Relaxed structures: P-3m1 Pr2O2S(0001) on P63/mmc WSe2(0001)

3 cells of Pr2O2S(0001) on 4 of WSe2(0001), with [01-10] along [11-20]; the film is strained by −4.7% and −4.7% in the plane and +4.5% along its normal. The learned potential PET-MAD placed the film on the substrate, for up to three pairs of terminations. DFT then relaxed up to 6 Å on each side of the interface, with the rest of the substrate held and the rest of the film rigid, and the same atoms of each slab alone.

The interface (18 O, 18 Pr, 9 S, 32 Se and 16 W atoms), relaxed in r2SCAN+rVV10:
93
Lattice="6.5986 0 0 -3.2993 5.7146 0 0 0 60.48" pbc="T T F"
Se 1.656 0.946 7.285
Se 4.955 0.946 7.285
Se 0.006 3.803 7.285
Se 3.306 3.803 7.285
W 0.004 1.898 8.948
W 3.303 1.898 8.948
W -1.646 4.755 8.948
W 1.653 4.755 8.948
Se 1.653 0.945 10.609
Se 4.953 0.945 10.609
Se 0.004 3.803 10.609
Se 3.303 3.803 10.609
Se 0 1.905 13.925
Se 3.299 1.905 13.925
Se -1.65 4.762 13.925
Se 1.65 4.762 13.925
W 1.65 0.952 15.591
W 4.949 0.952 15.591
W 0 3.81 15.591
W 3.299 3.81 15.591
Se 0 1.905 17.257
Se 3.299 1.905 17.257
Se -1.65 4.762 17.257
Se 1.65 4.762 17.257
Se 1.65 0.952 20.466
Se 4.949 0.952 20.466
Se 0 3.81 20.466
Se 3.299 3.81 20.466
W 0 1.905 22.133
W 3.299 1.905 22.133
W -1.65 4.762 22.133
W 1.65 4.762 22.133
Se 1.65 0.952 23.799
Se 4.949 0.952 23.799
Se 0 3.81 23.799
Se 3.299 3.81 23.799
Se 0.005 1.914 27.048
Se 3.304 1.901 27.049
Se -1.656 4.764 27.048
Se 1.651 4.765 27.048
W 1.651 0.955 28.714
W 4.958 0.954 28.715
W -0.002 3.821 28.714
W 3.294 3.806 28.715
Se 0.009 1.923 30.377
Se 3.31 1.893 30.378
Se -1.666 4.764 30.377
Se 1.651 4.765 30.387
O -0.553 0.977 33.388
O 2.747 2.902 33.387
O -0.535 4.796 33.387
Pr 3.852 0.988 34.064
Pr 0.553 2.89 34.065
Pr -2.744 4.796 34.064
S 1.653 0.987 36.058
S -1.646 2.892 36.058
S 1.653 4.796 36.058
Pr -0.546 0.986 38.047
Pr 2.753 2.892 38.047
Pr -0.546 4.796 38.047
O 3.853 0.987 38.741
O 0.553 2.892 38.741
O -2.746 4.796 38.741
O -0.548 0.988 40.537
O 2.752 2.893 40.537
O -0.548 4.798 40.537
Pr 3.852 0.988 41.227
Pr 0.553 2.893 41.227
Pr -2.747 4.798 41.227
S 1.653 0.987 43.223
S -1.646 2.892 43.223
S 1.653 4.797 43.223
Pr -0.547 0.986 45.221
Pr 2.753 2.891 45.221
Pr -0.546 4.796 45.221
O 3.853 0.987 45.911
O 0.553 2.892 45.911
O -2.746 4.796 45.911
O -0.548 0.988 47.707
O 2.752 2.893 47.707
O -0.548 4.798 47.707
Pr 3.849 0.987 48.424
Pr 0.55 2.892 48.424
Pr -2.75 4.796 48.424
S 1.65 0.987 50.448
S -1.649 2.892 50.448
S 1.65 4.797 50.448
Pr -0.551 0.984 52.481
Pr 2.748 2.889 52.481
Pr -0.551 4.793 52.481
O 3.849 0.982 53.164
O 0.55 2.887 53.164
O -2.75 4.792 53.164

The strained slab of P-3m1 Pr2O2S(0001) alone (18 O, 18 Pr and 9 S atoms), relaxed in r2SCAN+rVV10:
45
Lattice="6.5986 0 0 -3.2993 5.7146 0 0 0 33.6" pbc="T T F"
O -0.546 0.986 6.943
O 2.754 2.891 6.943
O -0.546 4.796 6.943
Pr 3.854 0.986 7.637
Pr 0.554 2.891 7.637
Pr -2.745 4.796 7.637
S 1.654 0.986 9.63
S -1.645 2.89 9.63
S 1.654 4.795 9.63
Pr -0.546 0.985 11.622
Pr 2.754 2.89 11.622
Pr -0.546 4.795 11.622
O 3.854 0.985 12.315
O 0.554 2.89 12.315
O -2.745 4.795 12.315
O -0.547 0.987 14.111
O 2.752 2.892 14.111
O -0.547 4.797 14.111
Pr 3.853 0.987 14.801
Pr 0.554 2.892 14.801
Pr -2.746 4.796 14.801
S 1.654 0.986 16.797
S -1.645 2.891 16.797
S 1.654 4.796 16.797
Pr -0.546 0.985 18.795
Pr 2.754 2.89 18.795
Pr -0.546 4.795 18.795
O 3.854 0.985 19.485
O 0.554 2.89 19.485
O -2.745 4.795 19.485
O -0.547 0.987 21.281
O 2.752 2.892 21.281
O -0.547 4.797 21.281
Pr 3.85 0.985 21.998
Pr 0.55 2.89 21.998
Pr -2.749 4.795 21.998
S 1.651 0.986 24.022
S -1.648 2.891 24.022
S 1.651 4.796 24.022
Pr -0.55 0.982 26.055
Pr 2.749 2.887 26.055
Pr -0.55 4.792 26.055
O 3.85 0.981 26.738
O 0.551 2.886 26.738
O -2.749 4.791 26.738
